Relaxed structures from a DFT study of Ru(PF3)5 adsorbed on Ru(0001) precovered with 3.8 N per nm²

They can include metastable forms and reference structures, such as a clean host or a free molecule. Learned potentials proposed many of the starting structures, and made any amorphous part.

A slab (F15N6P5Ru101), relaxed in rev-vdW-DF2 with the first 50 atoms held:
127
Lattice="13.5531 0 0 -6.7765 11.7373 0 0 0 27.5" pbc="T T F"
Ru 0 1.565 6
Ru 2.711 1.565 6
Ru 5.421 1.565 6
Ru 8.132 1.565 6
Ru 10.842 1.565 6
Ru -1.355 3.912 6
Ru 1.355 3.912 6
Ru 4.066 3.912 6
Ru 6.777 3.912 6
Ru 9.487 3.912 6
Ru -2.711 6.26 6
Ru 0 6.26 6
Ru 2.711 6.26 6
Ru 5.421 6.26 6
Ru 8.132 6.26 6
Ru -4.066 8.607 6
Ru -1.355 8.607 6
Ru 1.355 8.607 6
Ru 4.066 8.607 6
Ru 6.776 8.607 6
Ru -5.421 10.955 6
Ru -2.711 10.955 6
Ru 0 10.955 6
Ru 2.711 10.955 6
Ru 5.421 10.955 6
Ru 1.355 0.782 8.138
Ru 4.066 0.782 8.138
Ru 6.777 0.782 8.138
Ru 9.487 0.782 8.138
Ru 12.198 0.782 8.138
Ru 0 3.13 8.138
Ru 2.711 3.13 8.138
Ru 5.421 3.13 8.138
Ru 8.132 3.13 8.138
Ru 10.843 3.13 8.138
Ru -1.355 5.477 8.138
Ru 1.355 5.477 8.138
Ru 4.066 5.477 8.138
Ru 6.777 5.477 8.138
Ru 9.487 5.477 8.138
Ru -2.711 7.825 8.138
Ru 0 7.825 8.138
Ru 2.711 7.825 8.138
Ru 5.421 7.825 8.138
Ru 8.132 7.825 8.138
Ru -4.066 10.172 8.138
Ru -1.355 10.172 8.138
Ru 1.355 10.172 8.138
Ru 4.066 10.172 8.138
Ru 6.777 10.172 8.138
Ru 5.421 1.565 10.246
Ru 10.846 1.563 10.247
Ru -2.704 6.256 10.222
Ru 5.418 6.255 10.223
Ru 1.358 8.605 10.246
Ru -5.419 10.96 10.225
Ru 0.006 1.556 10.3
Ru 2.707 1.556 10.302
Ru 8.134 1.557 10.303
Ru -1.356 3.921 10.3
Ru 1.356 3.912 10.265
Ru 4.072 3.921 10.301
Ru 6.769 3.917 10.296
Ru 9.498 3.918 10.296
Ru 8.133 6.246 10.314
Ru -0.008 6.257 10.301
Ru 2.722 6.26 10.3
Ru -4.053 8.614 10.316
Ru -1.354 8.595 10.296
Ru 4.067 8.593 10.296
Ru 6.768 8.613 10.315
Ru -2.719 10.96 10.296
Ru 0.008 10.957 10.303
Ru 2.706 10.957 10.301
Ru 5.435 10.961 10.297
Ru 0.058 3.161 12.337
Ru 2.659 3.16 12.336
Ru 8.133 3.191 12.338
Ru 1.358 5.412 12.337
Ru 8.132 7.824 12.34
Ru -1.408 10.14 12.336
Ru 4.122 10.14 12.335
Ru 6.844 0.743 12.402
Ru 9.426 0.743 12.398
Ru 4.046 0.769 12.398
Ru 12.225 0.767 12.399
Ru 1.357 0.851 12.427
Ru 5.422 3.155 12.396
Ru 10.846 3.156 12.393
Ru -1.292 5.441 12.426
Ru 4.008 5.442 12.425
Ru 6.838 5.427 12.407
Ru 9.435 5.431 12.407
Ru -0.023 7.81 12.396
Ru 2.737 7.809 12.4
Ru -2.695 7.895 12.411
Ru 5.41 7.897 12.409
Ru -3.99 10.146 12.411
Ru 6.71 10.147 12.411
Ru 1.358 10.244 12.4
N 5.441 1.556 13.438
N 10.83 1.556 13.433
N -2.716 6.26 13.434
N 5.432 6.262 13.428
N 1.356 8.62 13.435
N -5.418 10.947 13.432
F 8.185 7.845 14.988
F 8.382 2.993 15.49
F 10.585 3.929 15.753
F 5.68 4.441 15.908
F 6.11 7.717 16.171
F -2.523 7.239 16.433
P 7.643 7.477 16.457
P 9.227 3.815 16.554
F 7.981 8.89 17.082
P 6.287 4.692 17.328
F 9.637 2.577 17.448
Ru 8.334 5.637 17.517
P -3.163 6.55 17.684
F 6.083 3.259 17.93
F 5.064 5.414 17.991
F -1.962 5.632 18.098
F -2.95 7.706 18.724
P 8.155 5.649 19.75
F 7.049 4.764 20.454
F 7.855 6.999 20.515
F 9.393 5.207 20.629

A slab (F15N6P5Ru101), relaxed in rev-vdW-DF2 with the first 50 atoms held:
127
Lattice="13.5531 0 0 -6.7765 11.7373 0 0 0 27.5" pbc="T T F"
Ru 0 1.565 6
Ru 2.711 1.565 6
Ru 5.421 1.565 6
Ru 8.132 1.565 6
Ru 10.842 1.565 6
Ru -1.355 3.912 6
Ru 1.355 3.912 6
Ru 4.066 3.912 6
Ru 6.777 3.912 6
Ru 9.487 3.912 6
Ru -2.711 6.26 6
Ru 0 6.26 6
Ru 2.711 6.26 6
Ru 5.421 6.26 6
Ru 8.132 6.26 6
Ru -4.066 8.607 6
Ru -1.355 8.607 6
Ru 1.355 8.607 6
Ru 4.066 8.607 6
Ru 6.776 8.607 6
Ru -5.421 10.955 6
Ru -2.711 10.955 6
Ru 0 10.955 6
Ru 2.711 10.955 6
Ru 5.421 10.955 6
Ru 1.355 0.782 8.138
Ru 4.066 0.782 8.138
Ru 6.777 0.782 8.138
Ru 9.487 0.782 8.138
Ru 12.198 0.782 8.138
Ru 0 3.13 8.138
Ru 2.711 3.13 8.138
Ru 5.421 3.13 8.138
Ru 8.132 3.13 8.138
Ru 10.843 3.13 8.138
Ru -1.355 5.477 8.138
Ru 1.355 5.477 8.138
Ru 4.066 5.477 8.138
Ru 6.777 5.477 8.138
Ru 9.487 5.477 8.138
Ru -2.711 7.825 8.138
Ru 0 7.825 8.138
Ru 2.711 7.825 8.138
Ru 5.421 7.825 8.138
Ru 8.132 7.825 8.138
Ru -4.066 10.172 8.138
Ru -1.355 10.172 8.138
Ru 1.355 10.172 8.138
Ru 4.066 10.172 8.138
Ru 6.777 10.172 8.138
Ru 0.004 1.563 10.246
Ru 8.132 1.565 10.246
Ru 0.007 6.256 10.222
Ru 8.128 6.255 10.224
Ru 4.069 8.605 10.246
Ru -2.708 10.96 10.225
Ru 2.716 1.555 10.3
Ru 5.417 1.556 10.302
Ru 10.844 1.558 10.303
Ru -1.345 3.917 10.295
Ru 1.355 3.921 10.3
Ru 4.067 3.912 10.265
Ru 6.782 3.921 10.302
Ru 9.479 3.917 10.296
Ru -2.711 6.246 10.314
Ru 2.702 6.257 10.301
Ru 5.432 6.26 10.3
Ru -4.075 8.613 10.315
Ru -1.343 8.614 10.315
Ru 1.357 8.596 10.295
Ru 6.778 8.593 10.297
Ru -5.408 10.96 10.297
Ru -0.008 10.96 10.295
Ru 2.718 10.957 10.303
Ru 5.417 10.957 10.301
Ru 2.769 3.161 12.337
Ru 5.369 3.16 12.336
Ru 10.844 3.191 12.337
Ru 4.067 5.412 12.337
Ru -2.709 7.824 12.34
Ru 1.303 10.139 12.335
Ru 6.832 10.14 12.335
Ru 9.555 0.743 12.403
Ru 12.136 0.744 12.399
Ru 1.383 0.767 12.399
Ru 6.756 0.769 12.398
Ru 4.067 0.85 12.427
Ru 0.003 3.156 12.391
Ru 8.133 3.155 12.398
Ru -1.408 5.43 12.406
Ru 1.417 5.441 12.426
Ru 6.718 5.442 12.426
Ru 9.548 5.426 12.409
Ru 2.687 7.81 12.396
Ru 5.447 7.809 12.4
Ru 0.016 7.893 12.408
Ru 8.121 7.897 12.411
Ru -4.133 10.146 12.412
Ru -1.28 10.146 12.409
Ru 4.068 10.244 12.4
N -0.011 1.557 13.432
N 8.15 1.555 13.437
N -0.01 6.261 13.437
N 8.14 6.262 13.43
N 4.066 8.62 13.435
N -2.706 10.946 13.432
F -2.795 7.762 14.996
F -1.827 3.284 15.633
F 0.5 3.871 15.814
F -0.785 8.809 15.798
F 9.336 4.97 16.107
F 1.545 6.735 16.122
P -1.925 7.861 16.347
P -0.845 4.027 16.63
F -2.829 8.978 17.006
P 9.983 5.409 17.463
Ru -1.402 6.024 17.497
P 0.782 6.62 17.482
F -0.62 2.801 17.604
F 8.902 6.449 17.919
F 1.179 8.005 18.097
F 9.535 4.191 18.346
F 1.8 5.707 18.251
P -1.47 6.167 19.733
F -2.664 6.937 20.427
F -0.277 6.851 20.514
F -1.564 4.852 20.606

A slab (F15N6P5Ru101), relaxed in rev-vdW-DF2 with the first 50 atoms held:
127
Lattice="13.5531 0 0 -6.7765 11.7373 0 0 0 27.5" pbc="T T F"
Ru 0 1.565 6
Ru 2.711 1.565 6
Ru 5.421 1.565 6
Ru 8.132 1.565 6
Ru 10.842 1.565 6
Ru -1.355 3.912 6
Ru 1.355 3.912 6
Ru 4.066 3.912 6
Ru 6.777 3.912 6
Ru 9.487 3.912 6
Ru -2.711 6.26 6
Ru 0 6.26 6
Ru 2.711 6.26 6
Ru 5.421 6.26 6
Ru 8.132 6.26 6
Ru -4.066 8.607 6
Ru -1.355 8.607 6
Ru 1.355 8.607 6
Ru 4.066 8.607 6
Ru 6.776 8.607 6
Ru -5.421 10.955 6
Ru -2.711 10.955 6
Ru 0 10.955 6
Ru 2.711 10.955 6
Ru 5.421 10.955 6
Ru 1.355 0.782 8.138
Ru 4.066 0.782 8.138
Ru 6.777 0.782 8.138
Ru 9.487 0.782 8.138
Ru 12.198 0.782 8.138
Ru 0 3.13 8.138
Ru 2.711 3.13 8.138
Ru 5.421 3.13 8.138
Ru 8.132 3.13 8.138
Ru 10.843 3.13 8.138
Ru -1.355 5.477 8.138
Ru 1.355 5.477 8.138
Ru 4.066 5.477 8.138
Ru 6.777 5.477 8.138
Ru 9.487 5.477 8.138
Ru -2.711 7.825 8.138
Ru 0 7.825 8.138
Ru 2.711 7.825 8.138
Ru 5.421 7.825 8.138
Ru 8.132 7.825 8.138
Ru -4.066 10.172 8.138
Ru -1.355 10.172 8.138
Ru 1.355 10.172 8.138
Ru 4.066 10.172 8.138
Ru 6.777 10.172 8.138
Ru 2.707 1.561 10.225
Ru 8.139 1.56 10.223
Ru -1.352 3.91 10.247
Ru 5.423 6.265 10.225
Ru -4.067 8.608 10.246
Ru 1.359 8.606 10.245
Ru 0.011 1.564 10.3
Ru 5.422 1.551 10.312
Ru 10.835 1.562 10.3
Ru 1.358 3.898 10.299
Ru 4.057 3.917 10.31
Ru 6.789 3.918 10.312
Ru 9.488 3.9 10.296
Ru -2.703 6.262 10.302
Ru -0.003 6.262 10.301
Ru 2.725 6.264 10.298
Ru 8.124 6.265 10.296
Ru -1.354 8.6 10.301
Ru 4.073 8.598 10.299
Ru 6.773 8.598 10.302
Ru -5.415 10.963 10.302
Ru -2.719 10.959 10.296
Ru 0.01 10.96 10.295
Ru 2.71 10.963 10.3
Ru 5.423 10.954 10.266
Ru 12.201 0.717 12.337
Ru 5.423 3.129 12.331
Ru 1.411 5.446 12.34
Ru 9.435 5.445 12.336
Ru -1.354 10.234 12.336
Ru 4.124 10.202 12.338
Ru 6.725 10.202 12.336
Ru 1.298 0.747 12.427
Ru 4.13 0.734 12.414
Ru 6.723 0.736 12.414
Ru 9.55 0.747 12.425
Ru 0.026 3.112 12.399
Ru 10.82 3.115 12.396
Ru 2.706 3.199 12.413
Ru 8.145 3.199 12.415
Ru 4.005 5.447 12.412
Ru 6.852 5.446 12.413
Ru -1.354 5.55 12.397
Ru -2.642 7.786 12.402
Ru -0.061 7.788 12.394
Ru 2.74 7.811 12.395
Ru 8.111 7.81 12.398
Ru 5.423 7.892 12.426
Ru -4.064 10.198 12.398
Ru 1.355 10.198 12.39
N 2.718 1.565 13.432
N 8.132 1.563 13.436
N -1.353 3.928 13.433
N 5.428 6.253 13.431
N -4.047 8.597 13.437
N 1.347 8.596 13.434
F 1.085 5.669 15.264
F 3.439 10.257 15.54
F 3.379 5.292 15.873
F 1.088 10.626 15.897
F -0.77 8.257 15.954
F 5.193 7.857 16.244
P 2.065 5.913 16.499
P 2.319 9.949 16.622
F 1.611 4.632 17.31
P -0.11 8.027 17.355
Ru 2.136 7.899 17.523
P 4.39 7.782 17.586
F 2.673 11.162 17.575
F -0.96 6.792 17.815
F 5.063 6.509 18.2
F -0.859 9.151 18.155
F 5.169 8.883 18.389
P 2.005 7.843 19.759
F 0.857 7.002 20.45
F 3.226 7.29 20.599
F 1.782 9.177 20.579
